Relaxed structures from a DFT study of Rh2Si (Pnma)

They can include metastable forms and reference structures, such as a clean host or a free molecule. Learned potentials proposed many of the starting structures, and made any amorphous part.

A crystal (Rh2Si), relaxed in rev-vdW-DF2:
{"group": "Pnma", "cell": {"a": 5.451, "b": 3.947, "c": 7.409}, "sites": [["Rh", "4c", 0.0258, 0.75, 0.6975], ["Rh", "4c", 0.1594, 0.75, 0.0704], ["Si", "4c", 0.2209, 0.75, 0.3948]]}
